Relaxed structures from a DFT study of a Si dangling bond (backed by three C) near the interface of SiO2 on the polar faces of 4H-SiC

They can include metastable forms and reference structures, such as a clean host or a free molecule. Learned potentials proposed many of the starting structures, and made any amorphous part.

A reaction's end (C91FH8O63Si120, net moment 1 μB), relaxed in r2SCAN:
283
Lattice="11.0972 0 0 -0.4268 11.089 0 -0.8096 0.6209 25.9901" pbc="T T T"
C 4.061 4.632 0.501
C 4.931 1.632 0.64
C 3.17 7.623 0.622
C 7.96 1.039 0.728
C 0.971 5.299 0.719
C 6.157 6.861 0.694
C 8.276 9.025 0.695
C 2.317 10.558 0.749
C 10.85 0.109 0.755
C 1.885 2.38 0.751
C 10.012 3.049 0.777
C 7.032 3.888 0.77
C 9.182 6.064 0.807
C 0.182 8.287 0.794
C 5.302 9.813 0.775
Si 3.625 2.896 1.227
Si 2.753 5.851 1.163
Si 6.595 2.172 1.34
Si 5.737 5.128 1.288
Si 7.853 7.319 1.344
Si 4.877 8.083 1.326
Si 1.895 8.816 1.334
Si 7.032 10.319 1.261
Si 1.458 0.659 1.37
Si 0.604 3.577 1.375
Si 8.737 4.315 1.382
Si -0.226 6.583 1.427
Si 9.982 9.497 1.369
Si 4.032 11.04 1.354
Si 9.632 1.363 1.486
C 2.749 5.84 3.119
C 6.593 2.148 3.228
C 3.618 2.896 3.156
C 5.727 5.109 3.189
C 7.874 7.316 3.227
C 4.877 8.069 3.21
C 1.903 8.803 3.224
C 7.032 10.309 3.183
C 4.033 11.033 3.234
C 1.467 0.666 3.252
C 9.6 1.385 3.322
C 0.617 3.606 3.254
C 8.734 4.354 3.255
C -0.223 6.569 3.281
C 9.998 9.519 3.251
Si 3.183 1.176 3.849
Si 5.308 3.384 3.836
Si 2.339 4.123 3.814
Si 7.436 5.592 3.848
Si 4.447 6.338 3.817
Si 1.495 7.07 3.844
Si 6.59 8.569 3.829
Si 6.169 0.426 3.853
Si 0.209 1.893 3.913
Si 8.297 2.63 3.882
Si 10.444 4.841 3.884
Si 9.58 7.802 3.881
Si 3.605 9.304 3.858
Si 0.617 10.024 3.872
Si 8.724 10.748 3.89
C 6.168 0.415 5.748
C 5.311 3.378 5.738
C 2.341 4.123 5.728
C 7.44 5.593 5.741
C 4.452 6.341 5.723
C 1.491 7.071 5.742
C 6.588 8.563 5.73
C 3.182 1.171 5.754
C 0.199 1.895 5.788
C 8.295 2.629 5.764
C 10.441 4.847 5.764
C 9.582 7.805 5.764
C 3.605 9.302 5.754
C 0.619 10.027 5.768
C 8.722 10.753 5.772
Si 1.479 0.667 6.399
Si 9.577 1.393 6.382
Si 6.583 2.135 6.373
Si 3.611 2.891 6.382
Si 0.637 3.626 6.377
Si 8.725 4.358 6.368
Si 5.727 5.109 6.357
Si 2.76 5.842 6.377
Si -0.219 6.576 6.367
Si 7.862 7.325 6.358
Si 4.882 8.065 6.366
Si 1.905 8.796 6.384
Si 10.008 9.53 6.394
Si 7.013 10.276 6.391
Si 4.035 11.024 6.386
C 8.728 4.356 8.246
C 5.723 5.111 8.242
C -0.216 6.581 8.244
C 7.859 7.332 8.235
C 1.477 0.67 8.29
C 9.575 1.391 8.255
C 6.579 2.126 8.258
C 3.611 2.886 8.284
C 0.642 3.627 8.256
C 2.756 5.841 8.277
C 4.883 8.064 8.263
C 1.905 8.797 8.276
C 10.008 9.536 8.279
C 7.011 10.279 8.284
C 4.032 11.02 8.284
Si 6.989 3.857 8.838
Si 9.158 6.113 8.825
Si 7.872 0.917 8.915
Si 4.88 1.651 8.939
Si 1.907 2.401 8.925
Si 10.036 3.106 8.851
Si 4.03 4.609 8.918
Si 1.05 5.346 8.909
Si 6.161 6.831 8.888
Si 3.186 7.566 8.915
Si 0.195 8.302 8.899
Si 8.294 9.046 8.903
Si 5.306 9.784 8.922
Si 2.329 10.523 8.915
Si -0.667 11.266 8.908
C 10.048 3.096 10.714
C 6.979 3.848 10.69
C 9.154 6.119 10.674
C 7.876 0.922 10.826
C 1.904 2.41 10.833
C 4.031 4.612 10.831
C 1.047 5.343 10.82
C 6.161 6.829 10.785
C 3.189 7.568 10.823
C 0.189 8.297 10.789
C 8.292 9.045 10.799
C 5.306 9.783 10.828
C 2.324 10.525 10.806
C -0.671 11.275 10.801
C 4.876 1.65 10.871
Si 8.727 4.353 11.108
Si 1.469 0.676 11.415
Si 5.767 5.093 11.395
Si -0.267 6.561 11.389
Si 7.875 7.3 11.393
Si 1.893 8.801 11.419
Si 10.01 9.544 11.402
Si 7.017 10.279 11.446
Si 9.584 1.426 11.458
Si 6.603 2.162 11.454
Si 3.597 2.902 11.507
Si 0.6 3.622 11.463
Si 2.757 5.846 11.46
Si 4.898 8.058 11.469
Si 4.019 10.997 11.486
C 8.733 4.338 12.832
C 1.475 0.677 13.273
C 5.809 5.079 13.275
C -0.295 6.535 13.289
C 7.893 7.271 13.289
C 1.872 8.792 13.299
C 10.012 9.559 13.273
C 7.017 10.279 13.335
C 9.582 1.453 13.438
C 6.618 2.172 13.385
C 0.562 3.627 13.42
C 2.765 5.87 13.382
C 4.915 8.049 13.414
C 4.016 10.976 13.411
C 3.58 2.923 13.471
Si 7.631 5.438 13.808
Si 8.352 2.879 13.892
Si 10.19 4.793 13.859
Si 4.55 6.295 13.941
Si 1.396 7.08 13.856
Si 9.585 7.817 13.856
Si 0.612 10.047 13.898
Si 8.725 10.779 13.94
Si 6.166 0.426 13.977
Si 3.162 1.147 13.971
Si 0.223 1.874 14.004
Si 5.35 3.407 13.966
Si 6.656 8.527 13.975
Si 3.554 9.207 14.046
Si 2.241 4.197 14.063
C 8.716 4.411 15.157
F 1.103 7.211 15.418
O 9.507 7.945 15.483
O 0.671 10.22 15.542
O 6.058 0.434 15.595
O 2.962 1.03 15.603
O 5.545 3.604 15.594
O 4.784 6.131 15.569
O 6.972 8.575 15.61
O 8.728 10.525 15.572
O 0.435 1.666 15.665
O 2.001 4.491 15.678
O 3.328 8.908 15.656
Si 8.474 9.014 16.142
Si 1.536 0.549 16.234
H 8.697 4.454 16.243
Si 5.193 4.877 16.531
H 10.409 1.76 17.101
Si 2.431 5.101 17.13
Si 3.108 8.229 17.134
Si 6.235 0.762 17.155
O 2.577 6.701 17.225
O 7.456 1.808 17.306
O 3.895 4.468 17.404
O 6.273 5.269 17.662
O 8.763 8.966 17.706
O 4.896 1.46 17.763
O 4.583 8.232 17.778
O 1.238 11.505 17.833
O 6.125 10.435 17.891
O 10.019 1.531 17.956
O 2.102 9.1 18.064
O 1.513 4.54 18.339
Si 8.611 2.159 18.384
O 8.731 3.78 18.52
Si 5.612 9.093 18.649
O 8.95 6.481 18.694
Si 8.408 7.991 18.942
Si 1.494 10.32 18.94
H 0.458 7.129 19.128
O 6.799 8.076 19.06
Si 4.565 2.213 19.166
O 2.999 2.577 19.32
Si 5.885 5.038 19.262
O 5.492 3.485 19.442
Si 8.706 5.081 19.486
Si 1.885 3.68 19.675
H 4.831 5.938 19.721
O 0.077 10.032 19.652
O 8.157 1.454 19.771
O 4.883 9.56 19.998
O 7.232 5.237 20.14
O 0.525 2.982 20.216
O 2.523 10.659 20.167
O 4.987 1.159 20.309
O 9.071 8.585 20.277
O 9.806 4.871 20.646
Si 4.07 10.761 20.682
Si -0.993 9.7 20.816
O 2.43 4.643 20.893
Si 8.665 1.166 21.273
Si -0.522 3.602 21.302
O 9.255 10.99 21.305
O 9.509 2.479 21.731
O 1.055 6.701 21.761
O -0.218 9.037 22.077
O 7.348 0.923 22.207
Si 1.646 5.247 22.184
O 4.514 10.662 22.238
O 0.401 4.222 22.506
Si 0.195 7.644 22.758
Si 5.622 11.521 23.069
O 9.963 6.805 23.199
O 2.527 5.513 23.517
O 5.223 1.573 23.83
O 8.832 4.463 24.093
O 1.139 7.918 24.052
O 4.109 3.701 24.221
O 9.767 2.034 24.313
O 5.081 5.989 24.308
O 3.936 8.18 24.265
O 6.677 8.247 24.273
O 2.388 10.115 24.329
O 8.71 10.375 24.327
O 6.162 10.656 24.311
O 0 11.239 24.326
O 2.622 1.583 24.36
Si 9.589 5.881 24.464
Si 3.68 5.176 24.607
Si 4.075 2.205 24.746
Si 5.321 7.513 24.815
Si 2.442 8.561 24.763
Si 7.317 9.67 24.832
Si 1.5 11.319 24.897
Si 9.633 11.626 24.88
Si 8.798 3.124 25.039
O 7.446 2.142 25.319
O -0.095 5.664 25.279
O 8.547 6.766 25.348
H 0.994 3.013 25.646
H 6.254 4.496 25.666
H -0.647 8.86 25.689
H 4.459 10.444 25.673

A reaction's end (C91FH8O63Si120, net moment 1 μB), relaxed in r2SCAN:
283
Lattice="11.0972 0 0 -0.4268 11.089 0 -0.8096 0.6209 25.9901" pbc="T T T"
C 4.059 4.633 0.5
C 4.929 1.632 0.64
C 3.169 7.621 0.621
C 7.958 1.038 0.727
C 1.884 2.379 0.75
C 0.97 5.298 0.719
C 6.156 6.86 0.693
C 8.274 9.024 0.694
C 2.315 10.556 0.749
C 10.848 0.108 0.753
C 10.011 3.048 0.776
C 7.03 3.886 0.769
C 9.181 6.063 0.805
C 0.181 8.285 0.794
C 5.301 9.812 0.774
Si 3.623 2.895 1.226
Si 2.751 5.85 1.163
Si 6.593 2.171 1.339
Si 5.736 5.127 1.287
Si 7.852 7.318 1.344
Si 4.875 8.082 1.325
Si 1.893 8.815 1.334
Si 7.031 10.318 1.26
Si 1.457 0.657 1.369
Si 0.603 3.575 1.374
Si 8.735 4.313 1.381
Si -0.228 6.581 1.426
Si 9.981 9.496 1.368
Si 4.031 11.039 1.352
Si 9.631 1.361 1.485
C 2.747 5.839 3.119
C 6.591 2.147 3.227
C 3.616 2.894 3.155
C 5.725 5.107 3.188
C 7.872 7.315 3.227
C 4.875 8.068 3.209
C 1.901 8.801 3.223
C 7.03 10.307 3.183
C 4.031 11.032 3.233
C 1.465 0.664 3.251
C 9.599 1.383 3.321
C 0.616 3.604 3.253
C 8.732 4.352 3.254
C -0.225 6.567 3.28
C 9.997 9.517 3.25
Si 3.181 1.174 3.848
Si 5.306 3.382 3.834
Si 2.337 4.121 3.813
Si 7.435 5.59 3.847
Si 4.445 6.337 3.816
Si 1.493 7.068 3.843
Si 6.588 8.567 3.828
Si 6.167 0.424 3.853
Si 0.207 1.891 3.912
Si 8.295 2.628 3.881
Si 10.442 4.839 3.883
Si 9.578 7.8 3.88
Si 3.603 9.303 3.857
Si 0.615 10.022 3.872
Si 8.722 10.746 3.89
C 6.165 0.412 5.747
C 5.308 3.376 5.737
C 2.339 4.121 5.727
C 7.438 5.591 5.739
C 4.449 6.339 5.721
C 1.489 7.069 5.741
C 6.585 8.561 5.729
C 3.179 1.168 5.753
C 0.197 1.892 5.787
C 8.293 2.627 5.763
C 10.439 4.845 5.763
C 9.58 7.803 5.763
C 3.603 9.299 5.753
C 0.617 10.025 5.768
C 8.719 10.75 5.772
Si 1.477 0.664 6.399
Si 9.574 1.391 6.381
Si 6.581 2.133 6.372
Si 3.608 2.888 6.38
Si 0.635 3.623 6.375
Si 8.723 4.356 6.367
Si 5.725 5.106 6.355
Si 2.758 5.84 6.375
Si -0.221 6.574 6.365
Si 7.859 7.323 6.357
Si 4.88 8.063 6.365
Si 1.903 8.794 6.384
Si 10.005 9.528 6.394
Si 7.01 10.273 6.39
Si 4.032 11.022 6.385
C 8.726 4.354 8.244
C 5.721 5.108 8.239
C -0.22 6.58 8.243
C 7.855 7.33 8.234
C 1.474 0.667 8.291
C 9.572 1.388 8.255
C 6.576 2.123 8.256
C 3.608 2.882 8.282
C 0.639 3.624 8.254
C 2.753 5.839 8.275
C 4.88 8.061 8.262
C 1.901 8.794 8.276
C 10.005 9.533 8.279
C 7.009 10.276 8.283
C 4.029 11.017 8.284
Si 6.987 3.854 8.836
Si 9.154 6.111 8.824
Si 7.869 0.914 8.913
Si 4.877 1.648 8.938
Si 1.904 2.398 8.924
Si 10.034 3.103 8.85
Si 4.028 4.605 8.913
Si 1.045 5.343 8.904
Si 6.157 6.828 8.887
Si 3.183 7.564 8.914
Si 0.192 8.299 8.9
Si 8.291 9.043 8.903
Si 5.303 9.781 8.921
Si 2.326 10.519 8.917
Si -0.669 11.263 8.908
C 10.045 3.092 10.713
C 6.977 3.845 10.686
C 9.149 6.116 10.672
C 7.873 0.918 10.824
C 1.901 2.406 10.833
C 4.031 4.605 10.823
C 1.039 5.339 10.814
C 6.156 6.826 10.786
C 3.185 7.565 10.823
C 0.187 8.293 10.792
C 8.289 9.042 10.799
C 5.302 9.78 10.827
C 2.321 10.519 10.81
C -0.674 11.271 10.801
C 4.873 1.647 10.868
Si 8.723 4.351 11.106
Si 1.465 0.671 11.418
Si 5.764 5.088 11.394
Si 2.752 5.839 11.435
Si -0.272 6.558 11.39
Si 7.87 7.296 11.393
Si 1.889 8.795 11.428
Si 10.006 9.54 11.403
Si 7.013 10.276 11.445
Si 9.581 1.422 11.457
Si 6.601 2.159 11.451
Si 3.594 2.897 11.504
Si 0.597 3.618 11.463
Si 4.894 8.057 11.471
Si 4.017 10.995 11.487
C 8.73 4.335 12.83
C 1.47 0.672 13.275
C 5.804 5.073 13.271
C 2.752 5.824 13.349
C -0.301 6.53 13.284
C 7.885 7.267 13.289
C 1.869 8.787 13.315
C 10.008 9.555 13.274
C 7.013 10.277 13.334
C 9.578 1.449 13.437
C 6.617 2.169 13.379
C 0.556 3.62 13.423
C 4.913 8.055 13.415
C 4.015 10.977 13.41
C 3.579 2.914 13.468
Si 7.624 5.434 13.805
Si 8.348 2.876 13.888
Si 10.184 4.791 13.858
Si 1.388 7.074 13.885
Si 9.578 7.811 13.856
Si 0.605 10.043 13.903
Si 8.72 10.776 13.939
Si 6.165 0.426 13.977
Si 3.159 1.142 13.971
Si 0.217 1.868 14.006
Si 5.348 3.401 13.963
Si 4.554 6.3 13.956
Si 6.652 8.527 13.975
Si 2.239 4.173 14.061
Si 3.553 9.218 14.062
H 3.067 7.089 14.825
C 8.71 4.406 15.155
F 0.978 7.198 15.433
O 9.488 7.943 15.482
O 0.66 10.222 15.547
O 6.065 0.446 15.596
O 2.956 1.036 15.604
O 5.543 3.578 15.595
O 4.9 6.124 15.569
O 6.961 8.584 15.611
O 8.723 10.528 15.572
O 0.429 1.665 15.668
O 2.024 4.503 15.673
O 3.339 9.05 15.704
Si 8.465 9.018 16.142
Si 1.533 0.549 16.236
H 8.692 4.447 16.241
Si 5.236 4.861 16.536
H 10.406 1.751 17.105
Si 2.455 5.133 17.117
Si 3.115 8.277 17.143
Si 6.242 0.775 17.156
O 2.598 6.738 17.159
O 7.46 1.824 17.312
O 3.919 4.506 17.403
O 6.316 5.234 17.672
O 8.761 8.972 17.706
O 4.904 1.471 17.768
O 4.587 8.248 17.788
O 1.242 11.503 17.835
O 6.135 10.448 17.894
O 10.021 1.526 17.963
O 2.091 9.091 18.099
O 1.539 4.596 18.338
Si 8.617 2.167 18.391
O 8.754 3.785 18.532
O 8.965 6.492 18.702
Si 5.621 9.109 18.656
Si 8.412 7.999 18.945
Si 1.49 10.329 18.955
O 6.802 8.085 19.065
Si 4.565 2.225 19.169
O 2.999 2.6 19.299
Si 5.904 5.038 19.269
O 5.491 3.493 19.462
Si 8.721 5.091 19.493
Si 1.897 3.713 19.664
H 4.856 5.955 19.707
O 0.073 10.043 19.665
O 8.156 1.463 19.777
O 4.888 9.58 20.001
O 0.534 3.014 20.195
O 7.248 5.24 20.151
O 2.521 10.669 20.18
O 4.975 1.174 20.318
O 9.072 8.595 20.28
O 9.817 4.891 20.656
Si 4.07 10.774 20.689
Si -0.997 9.709 20.827
O 2.446 4.66 20.89
Si 8.668 1.179 21.279
Si -0.508 3.615 21.297
O 9.251 10.997 21.317
O 9.526 2.489 21.723
O 1.052 6.709 21.753
O -0.223 9.042 22.086
O 7.353 0.943 22.216
Si 1.656 5.261 22.18
O 4.52 10.672 22.243
O 0.418 4.226 22.503
Si 0.193 7.646 22.757
Si 5.628 11.533 23.075
O 9.963 6.803 23.198
O 2.533 5.531 23.513
O 5.227 1.582 23.837
O 8.833 4.461 24.092
O 1.137 7.915 24.052
O 4.094 3.702 24.217
O 9.765 2.031 24.31
O 5.084 5.987 24.31
O 3.935 8.177 24.264
O 6.675 8.248 24.272
O 2.387 10.112 24.328
O 8.711 10.371 24.327
O 6.166 10.66 24.312
O -0.001 11.238 24.325
O 2.623 1.579 24.358
Si 9.589 5.879 24.464
Si 3.678 5.18 24.606
Si 4.072 2.207 24.747
Si 5.321 7.511 24.815
Si 2.44 8.557 24.762
Si 7.317 9.669 24.832
Si 1.499 11.316 24.896
Si 9.632 11.624 24.879
Si 8.798 3.122 25.038
O 7.446 2.14 25.319
O -0.096 5.663 25.279
O 8.545 6.764 25.346
H 0.993 3.011 25.644
H 6.252 4.495 25.665
H -0.649 8.859 25.689
H 4.458 10.443 25.671

A reaction's end (C91FH8O63Si120, net moment 1 μB), relaxed in r2SCAN:
283
Lattice="11.0972 0 0 -0.4268 11.089 0 -0.8096 0.6209 25.9901" pbc="T T T"
C 4.063 4.631 0.5
C 4.934 1.631 0.642
C 3.173 7.621 0.621
C 7.964 1.037 0.73
C 0.975 5.297 0.722
C 6.16 6.859 0.695
C 8.278 9.024 0.694
C 10.853 0.108 0.755
C 1.889 2.378 0.753
C 10.017 3.047 0.778
C 7.036 3.886 0.771
C 9.187 6.063 0.808
C 0.186 8.285 0.796
C 5.307 9.812 0.777
C 2.32 10.556 0.752
Si 3.628 2.894 1.229
Si 2.757 5.849 1.165
Si 6.599 2.171 1.342
Si 5.741 5.126 1.288
Si 7.857 7.317 1.345
Si 4.88 8.081 1.327
Si 1.898 8.814 1.337
Si 7.036 10.317 1.265
Si 1.462 0.657 1.373
Si 0.608 3.575 1.377
Si 8.741 4.313 1.383
Si -0.222 6.581 1.429
Si 9.986 9.495 1.37
Si 4.036 11.039 1.356
Si 9.636 1.361 1.488
C 2.754 5.839 3.121
C 6.598 2.147 3.23
C 3.623 2.894 3.158
C 5.732 5.107 3.19
C 7.879 7.315 3.229
C 4.882 8.068 3.212
C 1.908 8.801 3.227
C 7.038 10.307 3.187
C 4.038 11.031 3.236
C 1.472 0.664 3.254
C 9.606 1.383 3.324
C 0.622 3.605 3.257
C 8.739 4.352 3.257
C -0.218 6.568 3.284
C 10.004 9.517 3.253
Si 5.314 3.382 3.837
Si 2.344 4.122 3.817
Si 7.442 5.59 3.85
Si 4.452 6.337 3.819
Si 1.501 7.068 3.847
Si 6.595 8.566 3.832
Si 6.175 0.424 3.856
Si 3.188 1.174 3.851
Si 0.214 1.891 3.916
Si 8.303 2.628 3.885
Si 10.449 4.84 3.887
Si 9.586 7.8 3.884
Si 3.61 9.302 3.861
Si 0.622 10.022 3.875
Si 8.73 10.746 3.894
C 5.317 3.377 5.74
C 2.347 4.122 5.73
C 7.447 5.592 5.743
C 4.458 6.339 5.725
C 1.498 7.069 5.745
C 6.595 8.561 5.734
C 6.175 0.413 5.75
C 3.188 1.168 5.755
C 0.205 1.894 5.792
C 8.302 2.628 5.767
C 10.448 4.846 5.768
C 9.589 7.803 5.768
C 3.612 9.299 5.757
C 0.626 10.025 5.772
C 8.729 10.751 5.776
Si 1.486 0.665 6.402
Si 9.584 1.392 6.386
Si 6.591 2.134 6.375
Si 3.617 2.889 6.383
Si 0.644 3.625 6.381
Si 8.733 4.358 6.373
Si 5.735 5.107 6.359
Si 2.767 5.84 6.381
Si -0.211 6.575 6.372
Si 7.87 7.323 6.363
Si 4.889 8.062 6.37
Si 1.911 8.794 6.389
Si 10.015 9.527 6.399
Si 7.02 10.274 6.394
Si 4.041 11.022 6.387
C 5.733 5.11 8.243
C 7.869 7.33 8.242
C 1.483 0.668 8.293
C 9.582 1.389 8.26
C 6.587 2.126 8.259
C 3.618 2.883 8.283
C 0.649 3.627 8.261
C 8.737 4.357 8.251
C 2.764 5.839 8.281
C -0.207 6.58 8.251
C 4.892 8.061 8.267
C 1.911 8.794 8.281
C 10.017 9.532 8.286
C 7.02 10.278 8.287
C 4.04 11.018 8.285
Si 6.999 3.857 8.841
Si 9.17 6.113 8.836
Si 7.879 0.917 8.918
Si 4.888 1.65 8.937
Si 1.914 2.399 8.927
Si 10.044 3.105 8.855
Si 4.04 4.605 8.917
Si 1.057 5.345 8.917
Si 6.17 6.829 8.892
Si 3.194 7.564 8.92
Si 0.203 8.298 8.91
Si 8.302 9.044 8.909
Si 5.314 9.782 8.922
Si 2.336 10.521 8.918
Si -0.659 11.263 8.913
C 10.056 3.093 10.717
C 6.992 3.848 10.693
C 9.172 6.12 10.688
C 7.882 0.922 10.831
C 1.911 2.407 10.834
C 4.045 4.605 10.822
C 1.057 5.341 10.832
C 6.173 6.829 10.792
C 3.199 7.566 10.827
C 0.199 8.293 10.806
C 8.301 9.043 10.807
C 5.315 9.784 10.827
C 2.332 10.522 10.807
C -0.664 11.271 10.807
C 4.886 1.65 10.864
Si 8.74 4.354 11.115
Si 1.477 0.673 11.417
Si 5.776 5.089 11.396
Si -0.245 6.56 11.425
Si 7.889 7.297 11.401
Si 1.903 8.795 11.432
Si 10.018 9.54 11.41
Si 7.024 10.279 11.447
Si 9.591 1.425 11.46
Si 6.608 2.165 11.457
Si 3.607 2.898 11.501
Si 0.607 3.619 11.468
Si 2.773 5.84 11.461
Si 4.907 8.061 11.468
Si 4.027 11 11.479
C 8.75 4.338 12.838
C 1.479 0.674 13.275
C 5.821 5.077 13.276
C -0.274 6.529 13.349
C 7.908 7.268 13.306
C 1.89 8.8 13.312
C 10.02 9.554 13.287
C 7.025 10.28 13.339
C 9.586 1.45 13.44
C 6.618 2.18 13.393
C 0.568 3.623 13.421
C 2.805 5.843 13.362
C 4.923 8.059 13.41
C 4.026 10.986 13.398
C 3.587 2.913 13.458
Si 7.637 5.427 13.813
Si 8.352 2.876 13.891
Si 10.195 4.782 13.891
Si 4.567 6.301 13.928
Si 1.458 7.062 13.916
Si 9.601 7.815 13.863
Si 0.625 10.045 13.904
Si 8.731 10.779 13.941
Si 6.17 0.432 13.969
Si 3.167 1.146 13.968
Si 0.228 1.873 14.004
Si 5.342 3.415 13.978
Si 2.258 4.182 14.047
Si 6.663 8.527 13.972
Si 3.569 9.233 14.037
C 8.7 4.381 15.161
O 9.542 7.945 15.521
O 6.053 0.438 15.584
O 2.958 1.027 15.601
O 5.462 3.641 15.615
O 4.823 6.199 15.554
O 6.989 8.565 15.61
O 0.67 10.212 15.552
O 8.737 10.521 15.578
O 0.429 1.659 15.665
O 2.03 4.43 15.662
O 3.352 9.017 15.662
Si 1.533 0.55 16.234
H 8.683 4.416 16.246
Si 8.468 9.027 16.161
H -0.721 6.736 16.336
Si 5.165 4.947 16.536
F -0.255 5.933 16.537
O 2.381 6.799 16.939
Si 6.201 0.745 17.149
H 10.396 1.773 17.108
Si 2.349 5.181 17.071
Si 3.055 8.268 17.085
O 7.426 1.781 17.326
O 3.851 4.678 17.434
O 4.861 1.446 17.747
O 6.272 5.287 17.661
O 8.74 8.963 17.724
O 4.502 8.158 17.794
O 1.218 11.51 17.836
O 6.051 10.392 17.855
O 9.995 1.526 17.953
O 2.07 9.106 18.066
O 1.494 4.643 18.336
Si 8.589 2.156 18.387
O 8.711 3.777 18.52
Si 5.538 9.061 18.633
O 8.919 6.498 18.712
Si 1.46 10.325 18.945
Si 8.357 7.998 18.965
Si 4.532 2.221 19.137
O 6.745 8.071 19.052
O 2.973 2.625 19.249
Si 5.871 5.041 19.255
O 5.474 3.484 19.397
Si 8.689 5.082 19.484
Si 1.877 3.738 19.637
O 0.039 10.01 19.64
H 4.827 5.937 19.741
O 8.145 1.451 19.778
O 4.817 9.563 19.974
O 7.215 5.224 20.142
O 0.521 3.026 20.178
O 2.475 10.669 20.182
O 4.931 1.175 20.296
O 9.011 8.606 20.296
O 9.792 4.887 20.642
Si 4.032 10.773 20.675
Si 10.076 9.701 20.822
O 2.439 4.662 20.878
Si 8.663 1.179 21.279
Si -0.52 3.62 21.283
O 9.253 11.002 21.318
O 9.519 2.49 21.717
O 1.056 6.71 21.75
O -0.236 9.032 22.072
O 7.346 0.942 22.212
Si 1.653 5.257 22.172
O 4.515 10.673 22.22
O 0.408 4.23 22.488
Si 0.195 7.644 22.754
Si 5.62 11.524 23.065
O 9.968 6.799 23.199
O 2.531 5.518 23.508
O 5.221 1.569 23.836
O 1.141 7.923 24.045
O 8.837 4.46 24.095
O 4.104 3.699 24.219
O 9.77 2.03 24.31
O 5.083 5.986 24.308
O 3.939 8.178 24.264
O 6.681 8.242 24.275
O 2.394 10.116 24.331
O 8.71 10.374 24.327
O 6.161 10.647 24.298
O 0.002 11.232 24.328
O 2.62 1.583 24.363
Si 9.595 5.877 24.467
Si 3.679 5.176 24.604
Si 4.073 2.204 24.749
Si 5.324 7.51 24.816
Si 2.445 8.56 24.762
Si 7.318 9.668 24.83
Si 1.501 11.316 24.9
Si 9.635 11.623 24.881
Si 8.803 3.12 25.04
O 7.451 2.137 25.321
O -0.088 5.663 25.281
O 8.553 6.763 25.35
H 0.998 3.011 25.648
H 6.258 4.494 25.667
H -0.643 8.858 25.691
H 4.465 10.444 25.674
